Relaxed structures from a DFT study of these cases:
- an O vacancy with added F near the interface of amorphous SiO2 on amorphous InGaZnO4 (model 2)
- an O vacancy near the interface of amorphous SiO2 on amorphous InGaZnO4 (model 2)

They can include metastable forms and reference structures, such as a clean host or a free molecule. Learned potentials proposed many of the starting structures, and made any amorphous part.

A periodic cell (FGa20In20O150Si35Zn20, net moment 1 μB), relaxed in r2SCAN:
246
Lattice="11 0 0 0 11 0 0 0 26.7144" pbc="T T T"
In 8.375 5.798 0.043
In 10.995 9.083 0.057
Zn 9.014 1.205 0.237
O 6.978 1.469 0.165
O 3.521 9.097 0.153
O 7.238 3.968 0.501
Zn 10.725 3.557 0.588
O 6.691 6.925 0.713
O 6.817 9.508 0.877
Zn 5.895 0.176 0.98
O 9.741 10.599 1.002
Ga 2.544 10.56 1.123
Zn 2.645 7.61 1.238
O 9.736 7.873 1.273
Zn 2.363 2.582 1.721
O 3.953 6.293 1.655
O 4.229 0.097 1.797
O 9.545 2.457 1.781
O 1.435 9.222 1.824
O 1.024 4.106 1.977
O 9.068 5.372 2.039
O 1.636 0.888 2.184
Zn 10.711 6.598 2.294
In 8.496 9.276 2.255
Zn 10.579 0.771 2.442
In 7.884 3.486 2.552
In 5.708 6.713 2.569
O 3.557 3.379 2.925
O 1.486 6.878 2.92
In 2.845 5.291 3.158
O 6.617 2.06 3.382
O 7.467 7.698 3.403
Ga 4.57 10.322 3.469
O 8.94 10.878 3.543
O 6.746 5.116 3.599
In 0.044 3.623 3.737
Ga 1.614 8.638 3.65
O 3.523 8.833 3.726
O 6.381 10.246 3.713
Ga 8.477 6.035 3.786
Zn 4.816 2.444 3.997
O 0.129 1.665 4.237
Zn 1.909 0.88 4.317
O 9.138 4.12 4.349
O 10.053 6.828 4.313
Ga 7.355 0.713 4.436
O 4.433 6.323 4.388
O 3.875 0.677 4.513
O 0.853 10.051 4.639
O 1.542 4.674 4.994
Zn 6.949 8.72 5.08
Zn 10.078 0.087 5.151
Ga 5.74 5.216 5.304
O 1.789 7.838 5.497
Ga 3.742 7.803 5.457
O 4.58 3.702 5.556
O 8.657 1.374 5.667
In 0.268 6.375 5.934
O 5.125 9.067 5.928
O 6.712 6.773 6.019
Ga 2.777 3.691 6.078
O 8.374 9.638 6.068
O 6.215 0.996 6.218
O 2.3 1.898 6.199
In 8.976 3.335 6.364
O 7.028 4.28 6.404
In 4.363 0.06 6.511
Ga 1.064 9.512 6.511
O 0.007 0.06 6.916
O 9.525 5.418 6.943
O 4.087 6.758 6.996
O 2.764 9.81 7.121
Zn 6.144 2.731 7.208
Zn 7.903 0.426 7.32
Ga 7.759 5.911 7.32
Ga 0.86 1.61 7.366
O 10.803 3.114 7.371
Zn 5.689 7.841 7.474
O 10.815 8.395 7.538
Ga 8.978 8.868 7.607
O 2.88 4.196 7.835
O 1.192 6.169 7.838
O 7.988 2.286 8.149
Ga 3.029 6.058 8.293
O 7.941 7.541 8.329
Zn 10.988 4.692 8.418
O 4.329 0.63 8.572
Zn 3.397 2.616 8.84
O 8.32 10.159 8.812
O 5.36 3.059 8.925
O 1.666 1.793 9
O 7.202 5.187 9.006
O 5.29 8.745 9.07
In 3.393 9.695 9.139
Ga 0.507 7.547 9.205
F 1.323 10.294 9.472
O 2.445 7.635 9.552
O 10.39 6.078 9.657
O 4.213 5.773 9.758
Ga 8.511 2.42 9.906
Ga 5.645 4.614 9.893
O 9.964 1.291 10.072
Ga 8.636 5.712 10.057
Zn 9.715 10.371 10.18
In 6.94 8.793 10.312
In 5.134 1.153 10.472
Ga 0.646 1.896 10.502
O 10.842 8.719 10.604
O 3.756 2.702 10.806
O 9.018 4.005 10.751
O 0.953 3.665 11.01
O 7.183 1.862 11.094
Ga 3.709 7.009 11.116
O 3.419 10.564 11.076
O 8.009 7.008 11.192
O 5.949 10.449 11.359
O 8.505 9.658 11.631
In 1.466 9.917 11.638
Ga 2.669 3.835 11.685
O 6.004 4.68 11.693
O 5.341 7.755 11.859
Zn 10.477 4.506 12.031
O 0.858 0.933 12.055
O 2.995 5.604 12.226
O 2.721 8.197 12.248
In 9.653 7.974 12.312
In 7.409 0.218 12.605
Zn 7.034 3.289 12.562
O 10.788 6.271 12.648
In 4.354 9.6 12.743
In 6.741 6.317 12.792
Zn 1.45 6.973 13.14
O 2.653 3.303 13.445
O 0.34 8.962 13.368
O 6.165 1.886 13.574
O 8.081 4.627 13.603
O 10.356 3.35 13.727
O 2.457 10.444 13.787
O 8.912 0.626 13.877
In 0.982 1.973 13.85
O 8.196 7.477 13.876
O 5.657 10.482 14.14
In 3.479 5.014 14.252
O 5.292 6.157 14.398
Si 1.169 9.815 14.496
Si 9.172 3.998 14.655
Si 5.613 0.979 14.8
O 0.162 0.024 14.974
O 2.171 6.465 15.049
Si 9.519 10.912 15.156
O 4.141 1.437 15.291
Si 8.174 8.035 15.393
O 9.015 9.399 15.356
O 8.312 2.955 15.543
O 4.038 8.177 15.595
O 1.633 2.404 15.711
Si 5.312 7.178 15.692
O 9.853 4.977 15.783
O 6.596 8.118 15.781
O 1.472 8.901 15.789
Si 2.531 7.719 16.038
O 6.592 1.067 16.103
Si 3.149 2.366 16.143
O 3.887 3.932 16.146
O 9.188 0.683 16.533
Si 7.985 1.756 16.561
O 8.807 7.162 16.576
O 5.125 6.162 16.942
Si 9.389 5.768 17.12
Si 4.668 4.689 17.42
O 2.568 7.449 17.618
O 3.151 1.952 17.691
O 5.924 3.822 17.866
O 8.261 4.958 17.946
O 7.953 2.306 18.079
O 10.549 6.131 18.188
O 0.729 0.779 18.405
Si 7.397 3.741 18.547
O 3.645 4.805 18.638
Si 1.996 1.766 18.796
Si 2.575 7.896 19.175
O 1.378 3.183 19.266
O 9.834 9.774 19.261
O 2.991 9.437 19.423
Si 10.84 0.038 19.558
Si 10.854 6.542 19.732
O 1.121 7.537 19.757
O 2.864 1.065 19.977
O 3.636 7.024 20.006
Si 3.807 5.434 20.131
O 7.358 3.804 20.154
O 9.936 1.133 20.363
O 0.146 5.157 20.542
O 9.687 7.425 20.453
Si 2.546 10.574 20.505
Si 9.279 8.987 20.616
O 0.949 10.46 20.602
Si 1.268 3.987 20.668
O 5.279 5.247 20.691
O 2.68 4.711 21.026
O 7.688 9.051 20.98
Si 6.492 4.447 21.364
Si 9.395 0.594 21.802
O 0.996 2.858 21.792
O 9.816 9.98 21.845
O 7.771 0.549 21.897
O 3.179 10.439 21.957
O 7.361 5.484 22.213
Si 7.232 10.027 22.228
O 5.838 3.278 22.26
O 5.642 9.9 22.325
O 10.038 1.525 22.952
Si 4.374 10.621 23.006
Si 0.461 2.274 23.189
O 4.815 1.132 23.348
O 9.633 5.01 23.374
O 8.822 7.422 23.35
Si 8.267 5.893 23.485
Si 5.271 2.647 23.61
O 7.832 9.745 23.717
O 1.382 1.229 24.039
O 3.929 3.395 24.188
O 0.479 3.504 24.224
O 0.947 6.037 24.274
Si 8.871 8.68 24.373
O 3.865 9.947 24.373
Si 10.784 4.923 24.48
O 6.431 2.804 24.745
O 3.216 7.381 24.821
O 10.3 9.204 24.835
O 7.543 5.633 24.876
Si 2.049 6.409 25.401
O 5.579 8.373 25.441
Si 3.993 8.699 25.379
Si 1.199 1.295 25.664
Si 3.449 3.556 25.722
O 8.159 8.169 25.77
O 2.739 4.991 25.926
O 10.225 4.945 26.023
O 10.777 1.864 26.189
O 2.372 2.39 26.258
O 1.521 10.84 26.285
Si 6.354 2.918 26.364
Si 6.739 8.274 26.529
O 1.288 7.19 26.595
O 4.752 3.205 26.668

A periodic cell (FGa20In20O150Si35Zn20, net moment 1 μB), relaxed in r2SCAN:
246
Lattice="11 0 0 0 11 0 0 0 26.7144" pbc="T T T"
In 0.034 9.052 0.047
O 7.005 1.476 0.142
In 8.414 5.841 0.097
O 3.537 9.074 0.14
Zn 9.031 1.221 0.241
O 7.283 3.971 0.472
Zn 10.722 3.57 0.598
O 6.655 6.934 0.654
O 6.809 9.529 0.847
Zn 5.91 0.213 0.983
O 9.772 10.599 1.008
Ga 2.568 10.531 1.115
Zn 2.631 7.579 1.229
O 9.75 7.849 1.239
Zn 2.325 2.556 1.718
O 3.912 6.258 1.66
O 4.245 0.076 1.802
O 9.564 2.446 1.806
O 1.478 9.191 1.832
O 1.013 4.072 2.006
O 9.047 5.381 2.102
O 1.633 0.85 2.185
In 8.479 9.242 2.207
Zn 10.623 6.602 2.414
Zn 10.588 0.725 2.465
In 7.889 3.5 2.536
In 5.695 6.668 2.512
O 3.557 3.351 2.875
O 1.455 6.853 2.941
In 2.813 5.253 3.161
O 6.628 2.021 3.342
O 7.434 7.699 3.277
O 6.665 5.013 3.473
Ga 4.61 10.292 3.464
O 9.022 10.838 3.49
In 10.985 3.594 3.744
Ga 1.68 8.591 3.667
O 6.423 10.248 3.727
O 3.593 8.789 3.754
Zn 4.81 2.396 3.928
Ga 8.346 6.057 4.003
O 0.124 1.607 4.197
Zn 1.915 0.834 4.351
O 9.091 4.102 4.394
O 4.451 6.268 4.399
O 10.016 6.821 4.367
O 3.893 0.629 4.519
Ga 7.345 0.729 4.464
O 0.904 9.995 4.643
O 1.525 4.633 4.984
Zn 7.006 8.656 5.02
Ga 5.76 5.092 5.199
Zn 10.044 10.968 5.188
O 4.564 3.625 5.487
Ga 3.832 7.745 5.483
O 1.87 7.78 5.528
O 8.669 1.348 5.645
O 7.12 6.565 5.56
In 0.286 6.352 5.941
O 8.491 9.609 5.915
O 5.243 8.993 5.965
Ga 2.78 3.648 6.054
O 6.235 0.968 6.247
O 2.276 1.863 6.175
In 8.977 3.291 6.395
O 6.97 4.231 6.428
In 4.4 0.024 6.519
Ga 1.11 9.466 6.506
O 0.04 0.013 6.901
O 9.546 5.373 6.969
O 4.278 6.735 7.037
O 2.814 9.766 7.119
Ga 7.764 5.87 7.218
Zn 7.927 0.457 7.342
Zn 6.137 2.692 7.279
Ga 0.863 1.577 7.378
O 10.833 3.096 7.358
O 10.808 8.346 7.507
Ga 8.975 8.851 7.507
Zn 5.758 7.938 7.592
O 2.952 4.2 7.786
O 1.238 6.156 7.849
O 7.711 7.596 8.004
O 8.043 2.293 8.162
Ga 3.093 6.048 8.267
Zn 0.002 4.683 8.41
O 4.343 0.628 8.567
O 8.354 10.121 8.726
Zn 3.38 2.64 8.855
O 1.658 1.767 9.006
O 5.407 3.04 9.006
O 7.221 5.247 8.972
Ga 0.524 7.539 9.199
O 5.234 8.767 9.196
In 3.366 9.75 9.168
F 1.281 10.261 9.432
O 10.357 6.1 9.613
O 2.451 7.647 9.555
O 4.228 5.786 9.771
Ga 8.53 2.415 9.921
Ga 5.675 4.638 9.875
O 9.965 1.271 10.085
Ga 8.634 5.684 10.074
Zn 9.683 10.353 10.14
In 5.148 1.238 10.457
Ga 0.649 1.893 10.51
In 6.821 8.816 10.48
O 10.817 8.715 10.598
O 3.697 2.688 10.834
O 9.017 4.003 10.777
O 0.934 3.677 10.998
O 7.209 1.872 11.12
Ga 3.698 7.042 11.111
O 3.352 10.587 11.099
O 7.995 7.023 11.163
O 5.882 10.531 11.42
O 8.458 9.681 11.624
In 1.419 9.922 11.631
Ga 2.65 3.854 11.69
O 6.038 4.702 11.678
O 5.335 7.787 11.91
O 0.834 0.942 12.074
Zn 10.483 4.503 12.056
O 2.991 5.626 12.224
In 9.637 7.987 12.299
O 2.706 8.216 12.263
In 7.391 0.258 12.634
Zn 7.047 3.31 12.566
O 10.777 6.286 12.633
In 6.738 6.322 12.808
In 4.289 9.668 12.787
Zn 1.443 6.975 13.132
O 0.312 8.992 13.364
O 2.607 3.342 13.458
O 6.168 1.927 13.603
O 8.08 4.649 13.622
O 10.347 3.359 13.741
O 2.434 10.47 13.824
O 8.903 0.643 13.896
In 0.977 1.977 13.867
O 8.187 7.503 13.866
O 5.632 10.52 14.173
In 3.464 5.031 14.257
O 5.282 6.159 14.408
Si 1.14 9.828 14.507
Si 9.169 4.013 14.672
Si 5.601 1.02 14.823
O 0.143 0.035 15.002
O 2.149 6.472 15.049
Si 9.501 10.93 15.178
O 4.125 1.483 15.295
Si 8.159 8.051 15.389
O 8.995 9.417 15.365
O 8.311 2.974 15.565
O 4.016 8.187 15.584
O 1.614 2.42 15.732
Si 5.294 7.193 15.691
O 9.858 4.994 15.792
O 6.579 8.133 15.77
O 1.439 8.898 15.79
Si 2.51 7.726 16.037
O 6.571 1.106 16.132
Si 3.131 2.398 16.158
O 3.865 3.965 16.164
O 9.163 0.695 16.556
Si 7.972 1.781 16.585
O 8.791 7.174 16.568
O 5.109 6.191 16.953
Si 9.386 5.79 17.123
Si 4.658 4.716 17.432
O 2.557 7.459 17.617
O 3.147 1.981 17.704
O 5.922 3.853 17.865
O 8.259 4.984 17.952
O 7.946 2.335 18.102
O 10.546 6.16 18.187
O 0.723 0.806 18.41
Si 7.39 3.773 18.558
O 3.65 4.824 18.663
Si 1.99 1.791 18.806
Si 2.567 7.916 19.171
O 1.375 3.208 19.279
O 9.829 9.796 19.259
O 2.981 9.46 19.404
Si 10.835 0.059 19.559
Si 10.849 6.563 19.734
O 1.116 7.558 19.76
O 2.857 1.086 19.983
O 3.63 7.053 20.009
O 7.348 3.852 20.163
Si 3.803 5.465 20.152
O 9.933 1.154 20.366
O 0.137 5.178 20.545
O 9.68 7.445 20.451
Si 2.541 10.59 20.497
Si 9.274 9.007 20.612
O 0.945 10.477 20.6
Si 1.262 4.012 20.681
O 5.27 5.29 20.731
O 2.669 4.743 21.042
O 7.683 9.07 20.977
Si 6.484 4.474 21.384
Si 9.39 0.61 21.803
O 0.991 2.881 21.805
O 9.814 9.997 21.842
O 7.766 0.566 21.894
O 3.184 10.444 21.942
O 5.826 3.282 22.246
Si 7.231 10.042 22.228
O 7.353 5.49 22.258
O 5.642 9.9 22.337
O 10.036 1.532 22.957
Si 4.368 10.624 23.002
Si 0.46 2.28 23.198
O 4.816 1.133 23.347
O 9.643 5.021 23.384
O 8.836 7.439 23.356
Si 8.281 5.91 23.513
Si 5.273 2.649 23.602
O 7.846 9.767 23.711
O 1.382 1.229 24.042
O 3.934 3.393 24.189
O 0.472 3.497 24.245
O 0.968 6.024 24.257
Si 8.881 8.703 24.371
O 3.831 9.952 24.361
Si 10.793 4.926 24.49
O 6.446 2.813 24.722
O 3.244 7.366 24.798
O 10.311 9.23 24.839
O 7.586 5.666 24.918
Si 2.073 6.401 25.377
O 5.591 8.412 25.386
Si 3.997 8.699 25.356
Si 1.212 1.29 25.668
Si 3.468 3.551 25.727
O 8.169 8.211 25.771
O 2.751 4.985 25.925
O 10.249 4.96 26.037
O 10.795 1.86 26.209
O 2.391 2.379 26.262
Si 6.385 2.933 26.341
O 1.534 10.831 26.287
Si 6.73 8.294 26.494
O 1.307 7.199 26.557
O 4.782 3.208 26.657

A periodic cell (FGa20In20O150Si35Zn20, charge +1), relaxed in r2SCAN:
246
Lattice="11 0 0 0 11 0 0 0 26.7144" pbc="T T T"
In 8.362 5.777 0.016
In 0.019 9.09 0.06
Zn 9.022 1.219 0.229
O 6.989 1.465 0.172
O 3.54 9.09 0.166
O 7.246 3.957 0.498
Zn 10.732 3.568 0.58
O 6.691 6.916 0.71
O 6.832 9.504 0.873
Zn 5.896 0.165 0.956
O 9.762 10.623 1.03
Ga 2.567 10.56 1.127
Zn 2.651 7.615 1.242
O 9.764 7.915 1.301
Zn 2.359 2.58 1.699
O 3.945 6.286 1.653
O 4.244 0.1 1.808
O 9.56 2.464 1.793
O 1.46 9.227 1.835
O 1.032 4.104 1.978
O 9.077 5.388 2.025
O 1.645 0.884 2.209
Zn 10.713 6.604 2.293
In 8.486 9.276 2.263
Zn 10.569 0.769 2.467
In 7.884 3.486 2.544
In 5.707 6.703 2.558
O 3.548 3.361 2.92
O 1.495 6.886 2.91
In 2.839 5.281 3.152
O 6.623 2.065 3.395
O 7.467 7.692 3.386
Ga 4.595 10.319 3.477
O 8.979 10.889 3.534
O 6.748 5.106 3.575
In 0.04 3.618 3.729
Ga 1.637 8.638 3.662
O 3.549 8.829 3.737
O 6.411 10.249 3.72
Ga 8.477 6.035 3.779
Zn 4.813 2.433 3.991
O 0.124 1.645 4.217
Zn 1.919 0.881 4.344
O 9.138 4.119 4.342
O 10.06 6.823 4.306
O 4.43 6.308 4.383
O 3.889 0.664 4.533
Ga 7.356 0.728 4.455
O 0.867 10.047 4.649
O 1.539 4.678 4.978
Zn 6.973 8.697 5.074
Zn 10.056 0.016 5.186
Ga 5.75 5.201 5.282
O 4.579 3.694 5.545
O 1.81 7.829 5.5
Ga 3.77 7.791 5.464
O 8.675 1.366 5.672
In 0.267 6.377 5.935
O 5.162 9.055 5.934
O 6.736 6.752 5.959
O 8.447 9.62 5.998
Ga 2.777 3.701 6.062
O 6.237 0.992 6.226
O 2.264 1.915 6.157
In 8.979 3.34 6.361
O 7.029 4.272 6.394
In 4.404 0.03 6.528
Ga 1.085 9.501 6.517
O 0.024 0.057 6.913
O 9.527 5.423 6.937
O 4.125 6.764 7.011
O 2.783 9.806 7.122
Zn 6.146 2.735 7.215
Zn 7.924 0.462 7.343
Ga 7.761 5.911 7.298
Ga 0.857 1.62 7.36
O 10.801 3.12 7.37
Zn 5.742 7.842 7.488
O 10.819 8.391 7.531
Ga 8.982 8.875 7.581
O 2.873 4.199 7.821
O 1.198 6.165 7.837
O 7.988 2.311 8.153
O 7.86 7.583 8.248
Ga 3.036 6.07 8.292
Zn 10.989 4.694 8.425
O 4.333 0.641 8.575
Zn 3.404 2.635 8.841
O 8.341 10.174 8.77
O 5.342 3.084 8.911
O 1.681 1.8 8.985
O 7.206 5.207 8.994
O 5.285 8.774 9.064
In 3.385 9.7 9.149
Ga 0.506 7.556 9.21
O 2.439 7.642 9.546
F 1.32 10.307 9.466
O 10.366 6.098 9.631
O 4.207 5.779 9.76
Ga 8.509 2.417 9.914
Ga 5.649 4.63 9.884
O 9.97 1.294 10.048
Ga 8.631 5.693 10.075
Zn 9.705 10.375 10.169
In 6.897 8.781 10.353
In 5.117 1.15 10.495
Ga 0.649 1.901 10.491
O 10.839 8.731 10.601
O 3.744 2.704 10.803
O 9.028 3.998 10.752
O 0.951 3.679 10.977
O 7.173 1.859 11.09
Ga 3.705 7.007 11.128
O 3.413 10.573 11.082
O 8.003 7.009 11.182
O 5.932 10.45 11.381
O 8.489 9.663 11.609
In 1.457 9.926 11.642
Ga 2.658 3.845 11.682
O 6.019 4.682 11.678
O 5.343 7.756 11.856
O 0.852 0.943 12.044
Zn 10.482 4.488 12.045
O 2.992 5.605 12.231
O 2.718 8.203 12.245
In 9.645 7.983 12.304
In 7.398 0.218 12.617
Zn 7.022 3.285 12.572
O 10.8 6.276 12.597
In 6.742 6.309 12.801
In 4.337 9.603 12.767
Zn 1.446 6.983 13.157
O 2.636 3.301 13.435
O 0.336 8.951 13.368
O 6.146 1.883 13.568
O 8.084 4.626 13.591
O 10.358 3.355 13.726
O 2.441 10.447 13.779
O 8.919 0.635 13.858
In 0.976 1.962 13.856
O 8.206 7.471 13.864
O 5.65 10.482 14.15
In 3.463 5.004 14.266
O 5.282 6.146 14.388
Si 1.159 9.813 14.498
Si 9.168 4 14.655
Si 5.601 0.983 14.807
O 0.155 0.025 14.966
O 2.157 6.468 15.044
Si 9.509 10.92 15.147
O 4.126 1.438 15.291
O 8.999 9.408 15.329
Si 8.175 8.034 15.384
O 8.305 2.953 15.53
O 4.034 8.171 15.576
O 1.627 2.415 15.708
Si 5.306 7.169 15.683
O 9.845 4.983 15.778
O 6.594 8.105 15.759
O 1.47 8.903 15.789
Si 2.529 7.72 16.04
O 6.583 1.078 16.103
Si 3.139 2.364 16.154
O 3.875 3.93 16.152
O 9.178 0.686 16.523
Si 7.979 1.763 16.56
O 8.82 7.176 16.567
O 5.116 6.158 16.934
Si 9.382 5.775 17.119
Si 4.66 4.688 17.425
O 2.575 7.452 17.617
O 3.136 1.943 17.697
O 5.914 3.817 17.865
O 8.238 4.972 17.927
O 7.957 2.318 18.074
O 10.537 6.125 18.194
O 0.718 0.778 18.419
Si 7.391 3.749 18.543
O 3.639 4.809 18.643
Si 1.987 1.762 18.81
Si 2.57 7.899 19.177
O 1.375 3.183 19.274
O 9.824 9.774 19.277
O 2.984 9.44 19.425
Si 10.832 0.036 19.573
Si 10.848 6.542 19.736
O 1.113 7.54 19.746
O 2.856 1.063 19.99
O 3.627 7.026 20.012
O 7.359 3.812 20.149
Si 3.803 5.438 20.137
O 9.931 1.131 20.383
O 0.147 5.16 20.549
O 9.684 7.422 20.462
Si 2.539 10.569 20.513
Si 9.274 8.984 20.63
O 0.943 10.457 20.615
Si 1.267 3.989 20.674
O 5.278 5.253 20.692
O 2.68 4.709 21.034
O 7.684 9.046 21
Si 6.497 4.458 21.358
Si 9.394 0.589 21.822
O 0.993 2.862 21.801
O 7.771 0.544 21.927
O 9.812 9.973 21.865
O 3.173 10.427 21.967
O 7.375 5.5 22.195
Si 7.229 10.021 22.245
O 5.851 3.293 22.267
O 5.639 9.896 22.346
O 10.043 1.518 22.972
Si 4.368 10.624 23.01
Si 0.464 2.273 23.195
O 4.803 1.14 23.337
O 9.638 4.997 23.374
O 8.856 7.415 23.366
Si 8.277 5.891 23.473
Si 5.272 2.65 23.604
O 7.823 9.727 23.738
O 1.39 1.229 24.048
O 3.935 3.402 24.194
O 0.486 3.499 24.24
O 0.95 6.038 24.28
Si 8.879 8.677 24.381
O 3.867 9.961 24.392
Si 10.79 4.92 24.477
O 6.431 2.787 24.746
O 3.222 7.384 24.831
O 7.534 5.625 24.855
O 10.295 9.233 24.857
Si 2.054 6.411 25.403
O 5.589 8.378 25.441
Si 4.003 8.702 25.379
Si 1.207 1.298 25.667
Si 3.457 3.561 25.724
O 8.178 8.145 25.783
O 2.741 4.993 25.937
O 10.226 4.95 26.022
O 10.787 1.863 26.205
O 2.379 2.392 26.271
O 1.531 10.846 26.304
Si 6.355 2.91 26.36
Si 6.75 8.265 26.526
O 1.294 7.197 26.6
O 4.758 3.204 26.675

A periodic cell (FGa20In20O150Si35Zn20, charge +2, net moment 1 μB), relaxed in r2SCAN:
246
Lattice="11 0 0 0 11 0 0 0 26.7144" pbc="T T T"
In 8.391 5.707 0.029
In 0.017 9.044 0.065
Zn 9.039 1.162 0.187
O 6.999 1.431 0.175
O 3.577 9.055 0.179
O 7.25 3.917 0.544
Zn 10.78 3.537 0.553
O 6.738 6.856 0.713
Zn 5.914 0.097 0.902
O 6.84 9.434 0.936
O 9.787 10.578 0.992
Ga 2.609 10.527 1.094
Zn 2.683 7.568 1.224
O 9.803 7.884 1.39
Zn 2.43 2.593 1.654
O 3.957 6.213 1.666
O 4.293 0.048 1.816
O 9.604 2.44 1.752
O 1.482 9.222 1.835
O 1.067 4.109 1.981
O 9.107 5.311 2.06
O 1.724 0.885 2.153
Zn 10.707 0.802 2.269
Zn 10.748 6.537 2.321
In 8.529 9.263 2.298
In 5.741 6.583 2.523
In 7.919 3.379 2.558
O 1.52 6.866 2.937
O 3.491 3.299 3.051
In 2.832 5.245 3.162
O 7.466 7.592 3.425
O 6.638 2.018 3.472
Ga 4.603 10.27 3.477
O 8.863 10.966 3.458
O 6.768 5.028 3.613
Ga 1.661 8.625 3.619
In 0.055 3.639 3.72
Ga 8.5 5.949 3.774
O 3.556 8.773 3.763
O 6.387 10.15 3.877
Zn 4.842 2.402 4.028
Zn 2.019 0.922 4.244
O 0.227 1.666 4.191
O 9.142 3.964 4.384
O 4.455 6.233 4.401
O 10.114 6.574 4.402
O 3.933 0.625 4.543
Ga 7.366 0.672 4.517
O 0.993 10.075 4.684
Zn 10.211 0.14 4.887
Zn 6.687 8.494 5.017
O 1.545 4.643 5.071
O 9.484 9.066 5.088
Ga 5.761 5.116 5.297
Ga 3.728 7.668 5.448
O 1.787 7.746 5.532
O 4.611 3.628 5.645
O 8.761 1.142 5.781
O 5.025 8.965 6.035
O 8.45 9.014 5.971
Ga 2.798 3.657 6.113
In 0.275 6.233 6.114
O 6.604 6.691 6.149
O 2.359 1.839 6.234
O 6.257 0.949 6.289
In 9.052 3.208 6.392
O 7.086 4.199 6.361
Ga 1.19 9.361 6.426
In 4.375 0.032 6.547
F 0.077 0.073 6.98
O 3.929 6.655 7.037
O 9.554 5.301 7.121
Zn 6.104 2.753 7.258
Ga 7.738 5.757 7.317
O 2.663 9.956 7.293
O 10.875 3.044 7.447
Zn 7.872 0.554 7.469
Ga 1.006 1.642 7.46
O 10.933 8.417 7.494
Zn 5.528 7.673 7.567
Ga 9.135 8.76 7.767
O 2.769 4.108 7.89
O 8.031 2.388 8.159
O 1.04 6.11 8.194
Ga 2.937 5.945 8.386
O 8.149 7.379 8.366
O 4.432 0.624 8.597
Zn 10.97 4.532 8.737
O 8.458 10.188 8.658
Zn 3.362 2.544 8.898
O 5.378 3.078 9.002
O 1.692 1.431 9.122
O 7.159 5.234 9.057
O 5.399 8.761 9.064
In 3.517 9.744 9.212
Ga 0.668 7.844 9.283
O 2.556 7.768 9.566
O 4.152 5.78 9.815
Ga 8.662 6.161 9.844
Ga 8.58 2.726 9.867
Ga 5.628 4.65 9.94
O 9.953 1.521 10.129
O 0.451 9.602 10.071
Zn 9.762 10.59 10.114
O 9.466 4.403 10.188
O 10.251 7.133 10.191
In 5.254 1.356 10.465
Ga 0.677 1.997 10.54
In 6.843 8.849 10.507
O 1.021 3.826 10.809
O 3.683 2.672 10.863
O 7.327 2.135 11.117
O 3.454 10.608 11.092
Ga 3.674 7.083 11.166
O 7.843 7.07 11.224
O 6.026 10.636 11.357
O 8.624 9.713 11.505
Ga 2.707 3.926 11.682
O 5.898 4.734 11.758
In 1.531 10.13 11.767
O 5.294 7.883 11.891
Zn 10.564 4.653 11.959
O 0.879 1.118 12.119
O 2.976 5.687 12.258
In 9.63 7.952 12.261
O 2.691 8.272 12.3
In 7.541 0.374 12.529
Zn 6.916 3.385 12.693
O 10.781 6.321 12.802
In 6.682 6.37 12.844
In 4.323 9.661 12.84
Zn 1.453 7.049 13.216
O 0.274 9.075 13.304
O 2.547 3.419 13.438
O 6.144 1.86 13.509
O 8.075 4.737 13.534
O 10.328 3.474 13.621
O 8.997 0.726 13.825
O 8.152 7.587 13.839
O 2.417 10.491 13.819
In 0.925 2.099 13.932
O 5.625 10.498 14.192
In 3.43 5.057 14.309
O 5.246 6.21 14.421
Si 1.107 9.854 14.505
Si 9.164 4.108 14.599
Si 5.59 1.011 14.792
O 0.152 0.081 15.009
Si 9.506 0 15.149
O 2.142 6.503 15.094
O 4.122 1.521 15.249
O 8.934 9.516 15.322
O 8.283 3.034 15.431
Si 8.15 8.12 15.373
O 4 8.241 15.593
Si 5.273 7.237 15.719
O 1.624 2.485 15.764
O 9.842 5.039 15.755
O 6.579 8.145 15.794
O 1.403 8.906 15.764
O 6.582 1.172 16.071
Si 2.502 7.769 16.071
Si 3.147 2.405 16.177
O 3.867 3.975 16.177
O 9.174 0.804 16.494
Si 7.974 1.877 16.515
O 8.866 7.26 16.512
O 5.06 6.228 16.962
Si 9.392 5.856 17.093
Si 4.639 4.747 17.451
O 2.552 7.525 17.645
O 3.167 1.932 17.702
O 5.915 3.898 17.862
O 8.218 5.091 17.895
O 7.981 2.445 18.018
O 10.55 6.18 18.17
O 0.745 0.78 18.442
Si 7.397 3.855 18.524
O 3.625 4.833 18.673
Si 2.017 1.766 18.825
Si 2.571 7.927 19.218
O 1.402 3.191 19.27
O 9.861 9.778 19.291
O 2.984 9.464 19.473
Si 10.852 0.052 19.6
Si 10.848 6.553 19.731
O 1.121 7.54 19.788
O 2.886 1.085 20.014
O 3.642 7.049 20.028
O 7.375 3.89 20.128
Si 3.789 5.458 20.171
O 9.924 1.135 20.395
O 0.12 5.151 20.515
O 9.68 7.424 20.459
Si 9.288 8.988 20.635
Si 2.554 10.601 20.558
Si 1.256 3.999 20.666
O 5.253 5.244 20.743
O 0.957 10.506 20.667
O 7.697 9.05 21.004
O 2.648 4.745 21.054
Si 6.506 4.471 21.367
Si 9.4 0.587 21.837
O 0.981 2.87 21.793
O 9.82 9.972 21.876
O 7.779 0.54 21.959
O 3.192 10.456 22.009
O 7.371 5.509 22.22
O 5.913 3.266 22.263
Si 7.248 10.01 22.262
O 5.657 9.878 22.361
O 10.056 1.51 22.989
Si 4.403 10.62 23.036
Si 0.479 2.268 23.19
O 4.856 1.128 23.377
O 9.644 4.976 23.385
O 8.871 7.396 23.387
Si 8.287 5.878 23.49
Si 5.325 2.642 23.605
O 7.841 9.708 23.757
O 1.422 1.224 24.028
O 3.985 3.404 24.183
O 0.508 3.486 24.247
O 0.964 6.03 24.276
Si 8.905 8.661 24.394
O 3.917 9.95 24.422
Si 10.809 4.907 24.472
O 6.469 2.792 24.763
O 3.246 7.37 24.834
O 7.552 5.606 24.879
O 10.331 9.202 24.856
Si 2.072 6.397 25.394
Si 4.042 8.676 25.388
O 5.625 8.339 25.47
Si 1.248 1.268 25.646
Si 3.485 3.552 25.704
O 8.224 8.139 25.817
O 2.762 4.979 25.926
O 10.259 4.934 26.029
O 10.83 1.825 26.207
O 2.41 2.38 26.254
O 1.58 10.817 26.277
Si 6.368 2.884 26.373
Si 6.79 8.221 26.549
O 1.313 7.17 26.604
O 4.769 3.187 26.683
